Relaxed point defects in NaMgSiTeSe2 (C2/m)

Each is one defect in a periodic cell, named by the atoms that it adds and removes. Nearby atoms may have rearranged, and its site needn't be the most stable one. Unless it was free, the lattice is the bulk crystal's, which may come from another functional.

Se in place of one Mg atom (Mg7Na8Se17Si8Te8, charge +2), relaxed in r2SCAN:
48
Lattice="-5.4668 -5.8176 7.4617 -5.4668 5.8176 7.4617 -8.2674 -5.8176 -7.9295" pbc="T T T"
Si -8.247 -5.821 -6.781
Na -9.285 -3.478 -4.115
Te -7.985 -5.863 -2.311
Se -11.469 -7.754 -2.008
Se -11.444 -3.857 -2.034
Se -7.99 -1.96 -1.908
Si -10.355 -5.784 -1.54
Mg -13.73 -3.686 -0.47
Mg -10.275 -2.007 -0.361
Mg -6.865 -3.804 -0.237
Mg -3.455 -2.008 -0.104
Si -10.241 -5.842 0.735
Si -6.825 -0.019 0.908
Se -12.571 -9.706 1.192
Se -12.57 -1.912 1.219
Se -9.203 -7.774 1.28
Se -9.215 -3.914 1.332
Te -12.699 -5.835 1.431
Se -5.743 -1.96 1.436
Te -9.193 -0.018 1.699
Te -2.336 0.005 1.937
Na -14.696 -2.371 3.283
Na -11.314 -8.169 3.465
Na -11.261 -3.344 3.499
Na -7.882 -2.348 3.532
Na -7.94 2.488 3.487
Na -4.444 -3.478 3.638
Te -16.866 -5.816 5.059
Te -10.005 -5.839 5.287
Se -13.455 -3.903 5.531
Te -6.503 -0.024 5.551
Se -9.998 -1.958 5.709
Se -9.978 1.909 5.66
Se -6.629 -3.887 5.806
Se -6.63 3.908 5.781
Si -12.373 -5.836 6.08
Si -8.958 -0.024 6.253
Mg -15.72 -3.878 7.093
Mg -12.332 -2.047 7.225
Mg -8.946 -3.874 7.36
Se -5.464 -1.882 7.46
Si -8.841 0.034 8.529
Se -11.212 -3.902 8.923
Se -7.725 -1.934 8.996
Se -7.747 1.958 9.027
Te -11.21 -0.041 9.297
Na -9.973 -2.37 11.185
Si -10.953 -0.002 13.78

Se in place of one Mg atom (Mg7Na8Se17Si8Te8, charge -2), loosely relaxed in r2SCAN:
48
Lattice="-5.4668 -5.8176 7.4617 -5.4668 5.8176 7.4617 -8.2674 -5.8176 -7.9295" pbc="T T T"
Si -8.149 -5.815 -6.729
Na -9.235 -3.47 -4.173
Te -7.899 -5.812 -2.215
Se -11.273 -7.801 -2.137
Se -11.432 -3.957 -1.991
Se -7.992 -1.961 -1.922
Si -10.318 -5.885 -1.486
Mg -10.311 -2.063 -0.382
Mg -6.805 -3.84 -0.256
Mg -13.696 -3.92 -0.202
Mg -3.39 -2.071 -0.032
Si -10.276 -5.845 0.813
Si -6.782 -0.022 0.838
Se -9.142 -3.897 1.245
Se -12.536 -9.756 1.266
Se -9.158 -7.788 1.27
Se -12.553 -1.968 1.265
Se -5.708 -1.961 1.39
Te -9.163 0.004 1.6
Te -12.507 -5.796 1.86
Te -2.275 -0.021 1.951
Na -14.677 -2.367 3.341
Na -11.317 -8.315 3.495
Na -11.247 -3.455 3.51
Na -7.89 -2.768 3.511
Na -7.974 2.929 3.652
Na -4.498 -3.434 3.786
Te -6.995 0.049 4.321
Te -16.871 -5.886 5.119
Te -9.946 -5.885 5.297
Se -13.433 -3.913 5.546
Se -6.668 -4.092 5.722
Se -9.893 -1.991 5.759
Se -9.932 1.908 5.785
Si -12.331 -5.855 6.017
Se -6.517 3.712 5.974
Si -8.713 -0.056 6.272
Se -6.226 -0.379 6.744
Mg -15.853 -3.788 7.08
Mg -12.26 -2.037 7.207
Mg -8.723 -3.749 7.452
Si -8.914 -0.05 8.586
Se -11.137 -3.917 8.816
Se -7.862 1.908 9.201
Se -7.959 -1.959 9.305
Te -11.333 0 9.262
Na -10.006 -2.517 11.223
Si -10.974 -0.071 13.838

Se in place of one Mg atom (Mg7Na8Se17Si8Te8, charge -4), loosely relaxed in r2SCAN:
48
Lattice="-5.4668 -5.8176 7.4617 -5.4668 5.8176 7.4617 -8.2674 -5.8176 -7.9295" pbc="T T T"
Si -8.188 -5.848 -6.763
Se -6.808 -4.49 -5.566
Na -9.237 -3.513 -4.205
Se -11.112 -7.512 -2.472
Te -7.797 -5.747 -2.105
Se -11.339 -3.784 -2.046
Se -8.119 -1.901 -1.834
Si -10.219 -5.706 -1.56
Mg -11.269 -9.126 -0.308
Mg -10.346 -1.923 -0.267
Mg -6.848 -3.735 -0.206
Mg -3.304 -1.974 -0.21
Si -10.304 -5.796 0.737
Si -6.824 0.007 0.959
Se -12.681 -2.092 1.133
Se -9.349 -7.823 1.21
Se -9.177 -3.887 1.34
Se -5.644 -1.909 1.413
Te -12.649 -5.822 1.527
Te -9.143 -0.08 1.809
Te -2.359 0.125 1.778
Na -14.561 -2.441 3.246
Na -11.429 -8.054 3.454
Na -11.256 -3.574 3.462
Na -7.824 -2.241 3.594
Na -7.871 2.474 3.649
Na -4.652 -3.377 3.896
Se -7.18 -4.745 4.883
Te -10.113 -5.942 5.246
Te -16.826 -5.639 5.233
Te -6.571 0.097 5.324
Se -13.378 -3.856 5.525
Se -10.014 1.937 5.703
Se -9.865 -2.003 5.791
Se -6.452 3.816 5.967
Si -12.414 -5.812 6.119
Si -8.862 0.018 6.234
Si -5.517 -5.306 6.377
Se -5.496 -2.997 7
Mg -8.023 -3.45 7.226
Mg -12.303 -2.123 7.256
Mg -5.497 1.896 7.414
Si -8.876 0.038 8.535
Se -11.262 -3.877 8.993
Te -11.295 0.022 9.117
Se -7.841 1.987 9.071
Se -7.938 -1.797 9.379
Na -10.049 -2.144 11.285

Se in place of one Mg atom (Mg7Na8Se17Si8Te8, charge +1, atomic moments summing to 0.6 μB), relaxed in r2SCAN:
48
Lattice="-5.4668 -5.8176 7.4617 -5.4668 5.8176 7.4617 -8.2674 -5.8176 -7.9295" pbc="T T T"
Si -8.187 -5.874 -6.702
Na -9.245 -3.504 -4.148
Te -7.998 -5.889 -2.303
Se -11.432 -3.883 -2.058
Se -11.497 -7.777 -1.96
Se -8.011 -1.949 -1.892
Si -10.364 -5.817 -1.535
Se -13.692 -7.663 -0.392
Mg -10.299 -2.024 -0.344
Mg -6.871 -3.801 -0.226
Mg -3.447 -1.99 -0.118
Si -10.239 -5.844 0.741
Si -6.807 -0.022 0.923
Se -12.614 -2.055 1.173
Se -9.203 -7.774 1.3
Se -9.196 -3.92 1.336
Se -12.402 -9.945 1.447
Te -12.696 -5.832 1.434
Se -5.718 -1.954 1.448
Te -9.173 -0.029 1.701
Te -2.312 -0.005 1.958
Na -14.72 -2.406 3.281
Na -11.33 -8.117 3.486
Na -11.274 -3.331 3.498
Na -7.953 2.487 3.511
Na -7.855 -2.32 3.566
Na -4.46 -3.527 3.651
Te -16.868 -5.823 5.093
Te -6.628 0.174 5.233
Te -10.015 -5.803 5.291
Se -13.479 -3.905 5.556
Se -10.003 -1.925 5.678
Se -10.085 1.958 5.683
Se -6.633 3.98 5.777
Se -6.588 -3.842 5.863
Si -12.381 -5.831 6.097
Si -8.95 0.041 6.143
Mg -15.765 -3.894 7.145
Mg -12.327 -2.043 7.211
Mg -8.911 -3.831 7.349
Mg -5.516 2.066 7.341
Si -8.83 0.033 8.431
Se -11.193 -3.889 8.895
Se -7.718 -1.911 8.984
Se -7.745 1.947 8.978
Te -11.192 -0.045 9.241
Na -9.977 -2.358 11.177
Si -10.949 0.04 13.853

Se in place of one Mg atom (Mg7Na8Se17Si8Te8, charge -1, atomic moments summing to 0.6 μB), relaxed in r2SCAN:
48
Lattice="-5.4668 -5.8176 7.4617 -5.4668 5.8176 7.4617 -8.2674 -5.8176 -7.9295" pbc="T T T"
Si -8.174 -5.827 -6.758
Na -9.235 -3.427 -4.217
Te -7.938 -5.832 -2.231
Se -11.382 -7.696 -2.094
Se -11.331 -3.837 -2.039
Se -8.003 -1.942 -1.887
Si -10.317 -5.799 -1.472
Mg -13.616 -3.746 -0.404
Mg -10.271 -1.997 -0.342
Mg -6.865 -3.819 -0.243
Mg -3.415 -2.049 -0.075
Si -10.257 -5.84 0.837
Si -6.815 -0.027 0.928
Se -12.552 -1.974 1.23
Se -12.555 -9.777 1.268
Se -9.151 -7.786 1.286
Se -9.147 -3.898 1.295
Se -5.718 -1.964 1.433
Te -9.179 -0.016 1.711
Te -12.477 -5.873 1.949
Te -2.29 -0.047 1.944
Na -14.711 -2.377 3.298
Na -11.297 -8.331 3.469
Na -11.317 -3.435 3.476
Na -7.922 -2.732 3.546
Na -7.895 2.531 3.529
Na -4.485 -3.509 3.713
Te -6.84 -0.146 4.85
Te -16.885 -5.829 5.095
Te -9.989 -5.858 5.345
Se -13.5 -3.92 5.589
Se -6.643 -4.006 5.747
Se -10.106 -2.008 5.696
Se -10.042 1.908 5.683
Se -6.576 3.78 5.846
Si -12.37 -5.838 6.101
Si -9.005 -0.069 6.135
Mg -15.882 -3.798 7.12
Mg -12.338 -2.057 7.246
Se -5.526 -0.465 7.174
Mg -8.811 -3.825 7.373
Si -8.838 -0.066 8.45
Se -11.169 -3.929 8.908
Se -7.774 1.879 9.013
Se -7.931 -1.994 9.13
Te -11.249 0.021 9.171
Na -9.955 -2.346 11.166
Si -11.003 -0.035 13.805

Se in place of one Mg atom (Mg7Na8Se17Si8Te8, charge -3, atomic moments summing to 0.7 μB), loosely relaxed in r2SCAN:
48
Lattice="-5.4668 -5.8176 7.4617 -5.4668 5.8176 7.4617 -8.2674 -5.8176 -7.9295" pbc="T T T"
Si -8.195 -5.889 -6.717
Se -6.839 -4.365 -5.713
Na -9.243 -3.492 -4.182
Se -11.189 -7.505 -2.474
Te -7.82 -5.74 -2.186
Se -11.354 -3.77 -2.038
Se -8.088 -1.892 -1.859
Si -10.236 -5.704 -1.582
Mg -11.073 -9.192 -0.455
Mg -10.319 -1.936 -0.273
Mg -6.858 -3.746 -0.231
Mg -3.347 -1.976 -0.187
Si -10.298 -5.792 0.717
Si -6.81 0.026 0.941
Se -9.319 -7.812 1.18
Se -12.657 -2.092 1.184
Se -9.168 -3.882 1.324
Se -5.673 -1.906 1.41
Te -12.639 -5.833 1.507
Te -9.151 -0.032 1.765
Te -2.355 0.092 1.834
Na -14.596 -2.5 3.269
Na -11.377 -8.046 3.454
Na -11.262 -3.586 3.462
Na -7.84 -2.157 3.555
Na -7.869 2.396 3.613
Na -4.582 -3.421 3.784
Se -7.088 -4.537 5.017
Te -16.857 -5.663 5.203
Te -10.08 -5.916 5.251
Te -6.558 0.069 5.391
Se -13.405 -3.855 5.54
Se -10.01 1.936 5.701
Se -9.881 -1.991 5.796
Se -6.473 3.859 5.938
Si -12.399 -5.802 6.106
Si -8.872 0.018 6.258
Si -5.524 -5.48 6.419
Se -5.556 -3.095 7.174
Mg -12.301 -2.094 7.245
Mg -8.191 -3.471 7.383
Mg -5.484 1.912 7.428
Si -8.901 0.053 8.558
Se -11.197 -3.873 8.952
Te -11.324 0.038 9.145
Se -7.835 2 9.051
Se -7.939 -1.762 9.423
Na -10.054 -2.22 11.262

Se in place of one Mg atom (Mg7Na8Se17Si8Te8, charge -5, atomic moments summing to 0.5 μB), loosely relaxed in r2SCAN:
48
Lattice="-5.4668 -5.8176 7.4617 -5.4668 5.8176 7.4617 -8.2674 -5.8176 -7.9295" pbc="T T T"
Si -8.056 -5.783 -6.77
Se -6.739 -4.424 -5.39
Na -9.232 -3.507 -4.215
Se -11.119 -7.557 -2.418
Te -7.817 -5.749 -2.098
Se -11.354 -3.801 -2.061
Se -8.111 -1.895 -1.819
Si -10.238 -5.722 -1.555
Mg -10.382 -1.911 -0.289
Mg -11.337 -9.176 -0.217
Mg -6.848 -3.738 -0.203
Mg -3.281 -1.981 -0.194
Si -10.3 -5.792 0.739
Si -6.81 0.018 0.957
Se -9.326 -7.806 1.22
Se -12.638 -2.114 1.181
Se -9.185 -3.866 1.303
Se -5.62 -1.899 1.401
Te -12.648 -5.842 1.523
Te -9.134 -0.047 1.797
Te -2.284 0.102 1.775
Na -14.576 -2.43 3.242
Na -11.233 -3.575 3.445
Na -11.39 -7.986 3.502
Na -7.837 -2.171 3.549
Na -7.886 2.404 3.633
Na -4.676 -3.364 3.935
Se -7.213 -4.635 4.671
Te -10.08 -5.897 5.271
Te -16.841 -5.636 5.265
Te -6.552 0.047 5.331
Se -13.353 -3.847 5.517
Se -10.017 1.927 5.719
Se -9.886 -1.989 5.769
Se -6.534 3.733 5.889
Si -12.398 -5.804 6.122
Si -8.851 0.01 6.229
Si -5.617 -5.326 6.363
Mg -8.054 -3.55 7.135
Se -5.538 -3.026 7.06
Mg -12.298 -2.11 7.257
Mg -5.504 1.926 7.413
Si -8.876 0.013 8.528
Se -11.242 -3.871 8.989
Te -11.298 0.022 9.104
Se -7.836 1.959 9.086
Se -7.983 -1.85 9.347
Na -10.055 -2.109 11.305

Se in place of one Si atom (Mg8Na8Se17Si7Te8, charge +2), relaxed in r2SCAN:
48
Lattice="-5.4668 -5.8176 7.4617 -5.4668 5.8176 7.4617 -8.2674 -5.8176 -7.9295" pbc="T T T"
Se -8.251 -5.724 -6.603
Na -9.31 -3.371 -4.101
Te -7.956 -5.85 -2.365
Se -11.421 -3.89 -2.106
Se -11.454 -7.735 -2.044
Se -7.998 -1.932 -1.891
Si -10.326 -5.811 -1.583
Mg -6.779 -3.806 -0.277
Mg -10.231 -2.176 -0.292
Mg -3.496 -2.031 -0.127
Si -10.14 -5.74 0.708
Si -6.867 0.011 0.942
Se -12.587 -9.411 1.093
Se -8.954 -3.926 1.31
Se -12.532 -2.803 1.294
Se -9.381 -7.76 1.369
Se -5.685 -1.874 1.491
Te -12.523 -5.397 1.589
Te -9.265 -0.009 1.695
Te -2.494 0.054 1.921
Na -14.741 -2.415 3.328
Na -7.86 -2.316 3.535
Na -7.922 2.388 3.522
Na -11.325 -8.241 3.583
Na -11.119 -3.464 3.654
Na -4.44 -3.548 3.665
Te -16.893 -5.881 5.286
Te -6.581 -0.004 5.321
Te -10.019 -5.839 5.35
Se -13.46 -3.88 5.564
Se -10.011 -1.926 5.691
Se -10 1.935 5.663
Se -6.658 -3.933 5.801
Se -6.649 3.971 5.857
Si -12.388 -5.816 6.119
Si -8.932 0.001 6.196
Mg -15.723 -3.804 7.051
Mg -12.33 -2.011 7.201
Mg -5.582 -1.986 7.232
Mg -5.592 1.96 7.169
Mg -8.985 -3.774 7.361
Si -8.844 -0.004 8.477
Se -11.274 -3.845 8.925
Se -7.686 -1.906 8.982
Se -7.749 1.921 8.986
Te -11.226 -0.002 9.231
Na -9.901 -2.277 11.1
Si -11.001 0.035 13.851

Se in place of one Si atom (Mg8Na8Se17Si7Te8, charge +4), loosely relaxed in r2SCAN:
48
Lattice="-5.4668 -5.8176 7.4617 -5.4668 5.8176 7.4617 -8.2674 -5.8176 -7.9295" pbc="T T T"
Se -8.504 -6.132 -5.624
Na -9.245 -3.003 -4.175
Te -8.065 -5.8 -3.05
Se -11.387 -7.749 -2.204
Se -11.441 -3.824 -2.028
Si -10.334 -5.792 -1.834
Se -8.011 -1.936 -1.784
Mg -10.278 -2.043 -0.214
Mg -6.787 -3.66 -0.047
Mg -3.633 -2.05 -0.031
Si -9.932 -5.86 0.484
Si -6.874 -0.048 1.07
Se -12.47 -8.699 1.221
Se -8.891 -7.688 1.251
Se -9.16 -3.918 1.3
Se -12.602 -2.406 1.291
Te -12.362 -6.107 1.357
Se -5.822 -1.981 1.641
Te -9.27 0.087 1.791
Te -2.817 0.085 2.106
Na -14.745 -3.044 3.411
Na -11.251 -3.616 3.575
Na -4.431 -3.497 3.622
Na -8 -2.297 3.568
Na -7.919 2.409 3.63
Na -11.17 -8.097 3.653
Te -6.639 0.068 5.329
Te -9.989 -5.854 5.464
Te -16.894 -5.74 5.523
Se -13.37 -3.87 5.717
Se -10.078 -1.928 5.652
Se -10.151 1.914 5.72
Se -6.652 -3.918 5.761
Se -6.643 3.96 5.975
Si -12.359 -5.844 6.244
Si -9 0.011 6.185
Mg -5.559 -1.908 7.11
Mg -15.682 -3.565 7.219
Mg -8.931 -3.759 7.271
Mg -5.543 1.925 7.347
Mg -12.026 -2.223 7.436
Si -8.872 -0.002 8.458
Se -7.737 -1.915 8.918
Se -7.766 1.932 8.959
Se -10.94 -4.114 9.141
Te -11.234 -0.048 9.255
Na -9.854 -2.261 11.162
Si -11.022 0.03 13.569

Se in place of one Si atom (Mg8Na8Se17Si7Te8, charge -2), loosely relaxed in r2SCAN:
48
Lattice="-5.4668 -5.8176 7.4617 -5.4668 5.8176 7.4617 -8.2674 -5.8176 -7.9295" pbc="T T T"
Na -9.223 -3.892 -4.54
Te -7.878 -5.823 -2.321
Se -11.354 -7.737 -2.152
Se -11.355 -3.896 -2.156
Se -8.078 -1.924 -1.974
Si -10.294 -5.816 -1.601
Mg -6.913 -3.78 -0.343
Mg -10.39 -2.089 -0.301
Mg -3.418 -1.903 0.125
Si -10.216 -5.816 0.695
Si -6.979 -0.002 0.912
Se -12.911 0.001 1.012
Se -12.537 -9.019 1.171
Se -12.543 -2.613 1.172
Se -9.069 -7.686 1.27
Se -9.073 -3.944 1.268
Te -12.599 -5.818 1.447
Se -5.983 -2.003 1.422
Te -9.368 0.001 1.656
Te -2.908 0.002 2.089
Na -14.695 -1.926 2.934
Na -11.328 -8.067 3.503
Na -11.336 -3.575 3.5
Na -4.388 -3.442 3.621
Na -7.913 -2.505 3.615
Na -7.921 2.489 3.605
Te -16.872 -5.819 5.111
Te -10.076 -5.822 5.348
Te -6.622 -0.004 5.309
Se -13.544 -3.895 5.49
Se -9.987 -1.987 5.716
Se -9.984 1.986 5.721
Si -12.477 -5.819 6.081
Se -6.551 -3.986 6.054
Se -6.556 3.984 6.051
Si -8.969 -0.002 6.22
Mg -12.378 -2.04 7.12
Mg -15.854 -3.728 7.162
Mg -5.476 -1.898 7.309
Mg -5.478 1.897 7.308
Mg -8.884 -3.916 7.583
Si -8.858 -0.002 8.507
Se -11.448 -3.818 8.883
Se -7.72 -1.886 9.024
Se -7.72 1.88 9.028
Te -11.229 0.003 9.245
Na -9.855 -2.368 11.086
Si -10.799 -0.002 14.202

Se in place of one Si atom (Mg8Na8Se17Si7Te8, charge -4), loosely relaxed in r2SCAN:
48
Lattice="-5.4668 -5.8176 7.4617 -5.4668 5.8176 7.4617 -8.2674 -5.8176 -7.9295" pbc="T T T"
Na -9.202 -3.889 -4.453
Te -7.913 -5.84 -2.215
Se -11.334 -3.915 -2.217
Se -11.379 -7.748 -2.138
Se -7.996 -1.926 -1.89
Si -10.326 -5.834 -1.574
Mg -10.423 -2 -0.362
Mg -6.902 -3.772 -0.227
Mg -3.318 -2.051 -0.154
Si -10.276 -5.794 0.714
Si -6.826 -0.031 0.984
Se -12.596 -2.334 1.124
Se -9.136 -7.676 1.313
Se -9.158 -3.884 1.272
Se -12.546 -8.728 1.37
Te -12.702 -5.642 1.355
Se -5.774 -2.002 1.464
Se -12.485 0.365 1.503
Te -2.513 -0.075 1.685
Te -9.223 -0.007 1.737
Na -14.678 -1.948 3.058
Na -11.41 -3.5 3.431
Na -7.913 2.284 3.528
Na -11.24 -8.001 3.625
Na -7.823 -2.63 3.704
Na -4.418 -3.755 3.857
Te -16.877 -5.841 5.321
Te -10.059 -5.769 5.289
Te -6.649 -0.091 5.322
Se -13.518 -3.883 5.605
Se -10.063 -1.986 5.713
Se -10.106 1.891 5.707
Se -6.74 3.705 5.669
Se -6.523 -3.935 6.034
Si -12.414 -5.799 6.151
Si -8.992 -0.037 6.204
Mg -12.372 -2.075 7.239
Mg -5.506 2.066 7.202
Mg -16.04 -3.889 7.262
Mg -5.565 -1.946 7.321
Mg -8.788 -3.845 7.413
Si -5.567 5.63 7.362
Si -8.898 -0.009 8.498
Se -11.242 -3.868 8.93
Se -7.794 1.873 9.047
Se -7.835 -1.897 9.101
Te -11.295 -0.002 9.218
Na -9.986 -2.103 11.289

Se in place of one Si atom (Mg8Na8Se17Si7Te8, charge +1, atomic moments summing to 0.6 μB), relaxed in r2SCAN:
48
Lattice="-5.4668 -5.8176 7.4617 -5.4668 5.8176 7.4617 -8.2674 -5.8176 -7.9295" pbc="T T T"
Se -8.197 -5.802 -6.514
Na -9.247 -3.371 -4.163
Te -7.922 -5.835 -2.399
Se -11.423 -7.73 -2.102
Se -11.403 -3.899 -2.149
Se -8.023 -1.927 -1.883
Si -10.296 -5.815 -1.626
Mg -6.821 -3.799 -0.292
Mg -10.32 -2.161 -0.272
Mg -3.486 -2.041 -0.111
Si -10.141 -5.777 0.672
Si -6.872 -0.001 0.956
Se -12.595 -9.199 1.144
Se -12.609 -2.723 1.233
Se -9.156 -7.714 1.304
Se -9.021 -3.915 1.286
Te -12.531 -5.618 1.518
Se -5.723 -1.915 1.478
Te -9.26 -0.003 1.736
Te -2.465 0 1.924
Na -14.727 -2.426 3.309
Na -11.297 -8.126 3.511
Na -7.88 -2.37 3.548
Na -7.907 2.396 3.532
Na -11.219 -3.5 3.579
Na -4.441 -3.575 3.676
Te -16.878 -5.851 5.346
Te -6.596 -0.01 5.321
Te -10.029 -5.828 5.361
Se -13.489 -3.892 5.581
Se -10.018 1.941 5.644
Se -10.025 -1.948 5.669
Se -6.613 -3.931 5.883
Se -6.629 3.974 5.87
Si -12.409 -5.82 6.131
Si -8.96 -0.004 6.175
Mg -15.781 -3.73 7.146
Mg -12.333 -2.021 7.193
Mg -5.563 1.942 7.191
Mg -5.529 -1.914 7.299
Mg -8.953 -3.786 7.37
Si -8.877 -0.004 8.459
Se -11.238 -3.876 8.931
Se -7.748 -1.904 8.983
Se -7.764 1.902 8.979
Te -11.247 0.001 9.217
Na -9.901 -2.256 11.121
Si -10.977 0.019 13.964

Se in place of one Si atom (Mg8Na8Se17Si7Te8, charge -1, atomic moments summing to 0.6 μB), relaxed in r2SCAN:
48
Lattice="-5.4668 -5.8176 7.4617 -5.4668 5.8176 7.4617 -8.2674 -5.8176 -7.9295" pbc="T T T"
Na -9.244 -3.626 -4.323
Te -7.891 -5.821 -2.349
Se -11.381 -7.729 -2.168
Se -11.381 -3.905 -2.169
Se -8.061 -1.928 -1.925
Si -10.292 -5.817 -1.62
Mg -6.878 -3.78 -0.303
Mg -10.394 -2.118 -0.28
Mg -3.429 -1.971 0.008
Si -10.203 -5.816 0.678
Si -6.931 -0.002 0.936
Se -13.184 -0.001 1.018
Se -12.601 -9.044 1.173
Se -12.604 -2.59 1.171
Se -9.081 -7.701 1.268
Se -9.08 -3.931 1.266
Te -12.581 -5.815 1.449
Se -5.852 -1.957 1.454
Te -9.313 0.002 1.719
Te -2.638 0.001 1.936
Na -14.713 -2.195 3.146
Na -11.321 -8.071 3.488
Na -11.325 -3.568 3.479
Na -7.905 -2.462 3.579
Na -7.907 2.452 3.567
Na -4.418 -3.565 3.666
Te -16.85 -5.821 5.243
Te -10.061 -5.819 5.35
Te -6.618 -0.004 5.312
Se -13.524 -3.889 5.538
Se -10.01 -1.974 5.68
Se -10.006 1.972 5.682
Se -6.553 -3.966 5.971
Se -6.554 3.963 5.969
Si -12.455 -5.818 6.106
Si -8.975 -0.002 6.187
Mg -15.86 -3.699 7.182
Mg -12.344 -2.039 7.162
Mg -5.491 -1.889 7.298
Mg -5.492 1.887 7.297
Mg -8.896 -3.848 7.466
Si -8.879 -0.001 8.474
Se -11.316 -3.865 8.914
Se -7.756 -1.888 9.001
Se -7.755 1.885 9.004
Te -11.251 0.003 9.224
Na -9.881 -2.256 11.125
Si -10.868 -0.002 14.139

Se in place of one Si atom (Mg8Na8Se17Si7Te8, charge -3, atomic moments summing to 0.5 μB), loosely relaxed in r2SCAN:
48
Lattice="-5.4668 -5.8176 7.4617 -5.4668 5.8176 7.4617 -8.2674 -5.8176 -7.9295" pbc="T T T"
Na -9.206 -3.884 -4.429
Se -11.38 -7.74 -2.152
Te -7.906 -5.849 -2.229
Se -11.339 -3.92 -2.206
Se -8.028 -1.926 -1.881
Si -10.315 -5.835 -1.573
Mg -10.426 -2.022 -0.321
Mg -6.905 -3.768 -0.237
Mg -3.38 -2.083 -0.154
Si -10.263 -5.799 0.718
Si -6.83 -0.028 0.982
Se -12.589 -2.383 1.162
Se -12.555 -8.786 1.339
Se -9.137 -7.69 1.319
Se -9.146 -3.894 1.283
Te -12.682 -5.67 1.388
Se -12.566 0.292 1.396
Se -5.758 -1.988 1.47
Te -2.384 -0.084 1.541
Te -9.217 -0.003 1.751
Na -14.716 -2.058 3.092
Na -11.39 -3.511 3.45
Na -11.274 -8.002 3.6
Na -7.876 2.384 3.572
Na -7.842 -2.566 3.664
Na -4.421 -3.745 3.829
Te -10.073 -5.786 5.291
Te -6.637 -0.054 5.337
Te -16.976 -5.849 5.373
Se -13.539 -3.893 5.612
Se -10.051 -1.98 5.698
Se -10.08 1.906 5.686
Se -6.64 3.822 5.806
Se -6.511 -3.931 6.046
Si -12.431 -5.808 6.149
Si -8.988 -0.03 6.208
Mg -12.373 -2.078 7.234
Si -5.634 -5.904 7.271
Mg -16.007 -3.859 7.272
Mg -5.536 -1.907 7.333
Mg -5.481 2.023 7.262
Mg -8.844 -3.817 7.395
Si -8.91 -0.019 8.503
Se -11.217 -3.884 8.938
Se -7.825 -1.903 9.081
Se -7.812 1.866 9.052
Te -11.306 -0.01 9.214
Na -9.937 -2.123 11.263

Se in place of one Te atom (Mg8Na8Se17Si8Te7, charge -2), relaxed in r2SCAN:
48
Lattice="-5.4668 -5.8176 7.4617 -5.4668 5.8176 7.4617 -8.2674 -5.8176 -7.9295" pbc="T T T"
Si -8.258 -5.838 -6.803
Na -9.277 -3.448 -4.11
Te -7.969 -5.839 -2.283
Se -11.402 -7.788 -1.988
Se -11.402 -3.884 -1.992
Se -7.965 -1.924 -1.804
Si -10.329 -5.837 -1.458
Mg -10.264 -1.974 -0.316
Mg -6.808 -3.805 -0.247
Mg -3.479 -2.046 -0.109
Si -10.224 -5.84 0.835
Se -12.673 -9.697 1.196
Se -12.689 -1.987 1.191
Se -9.596 -0.046 1.234
Se -9.143 -7.771 1.369
Se -9.136 -3.916 1.369
Se -5.659 -2.131 1.378
Si -6.979 0.004 1.44
Te -12.608 -5.832 1.57
Te -2.351 -0.008 1.935
Na -14.758 -2.41 3.357
Na -7.93 -2.047 3.364
Na -7.85 2.088 3.394
Na -11.317 -8.069 3.503
Na -11.325 -3.591 3.488
Na -4.522 -3.494 3.612
Te -16.964 -5.832 4.936
Te -10.09 -5.831 5.516
Se -9.958 -1.912 5.548
Te -6.461 -0.014 5.459
Se -9.956 1.896 5.56
Se -13.439 -3.918 5.662
Se -6.646 -3.892 5.761
Se -6.655 3.873 5.755
Si -8.874 -0.01 6.139
Si -12.419 -5.826 6.534
Mg -15.731 -3.909 7.159
Mg -12.273 -2.029 7.217
Mg -8.928 -3.781 7.342
Mg -5.47 -2.053 7.435
Mg -5.486 2.025 7.425
Si -8.828 -0.012 8.434
Se -11.082 -3.676 8.825
Se -7.697 -1.907 8.993
Se -7.714 1.892 8.989
Te -11.213 0.002 9.154
Na -9.961 -2.33 11.076
Si -11.023 -0.012 13.749

Se in place of one Te atom (Mg8Na8Se17Si8Te7, charge -4), relaxed in r2SCAN:
48
Lattice="-5.4668 -5.8176 7.4617 -5.4668 5.8176 7.4617 -8.2674 -5.8176 -7.9295" pbc="T T T"
Si -8.174 -5.816 -6.187
Na -9.236 -3.639 -4.333
Te -7.819 -5.816 -2.244
Se -11.23 -7.771 -2.122
Se -11.228 -3.858 -2.115
Se -8.103 -1.894 -1.944
Se -4.628 -3.523 -1.697
Si -10.222 -5.815 -1.55
Mg -13.703 -7.8 -0.505
Mg -13.703 -3.831 -0.507
Mg -6.84 -3.737 -0.285
Mg -10.27 -2.019 -0.271
Mg -3.412 -1.952 -0.063
Si -10.193 -5.818 0.757
Si -7.017 0.002 0.912
Se -12.469 -9.389 1.148
Se -12.478 -2.233 1.146
Se -9.051 -7.714 1.332
Se -9.051 -3.924 1.338
Te -12.552 -5.81 1.541
Se -9.23 0 1.469
Se -6.008 -1.926 1.556
Te -2.768 0.006 1.852
Na -14.705 -2.174 3.139
Na -11.324 -3.553 3.447
Na -11.32 -8.08 3.45
Na -4.489 -3.64 3.681
Na -8.054 -2.038 3.657
Na -8.039 2.065 3.664
Te -16.939 -5.817 5.322
Te -10.074 -5.822 5.307
Se -13.571 -3.915 5.518
Te -6.204 -0.001 5.531
Si -9.001 0.003 5.627
Se -10.102 -2.3 5.767
Se -6.561 -3.947 5.918
Se -6.56 3.952 5.916
Si -12.43 -5.813 6.077
Mg -15.74 -3.793 7.186
Mg -12.306 -2.079 7.179
Mg -8.878 -3.861 7.399
Si -8.827 0.002 7.999
Se -7.791 -1.867 8.907
Se -7.791 1.873 8.907
Se -11.475 -3.889 9.024
Te -11.138 0.004 9.038
Na -9.942 -2.165 11.147
Si -10.991 0.004 14.283
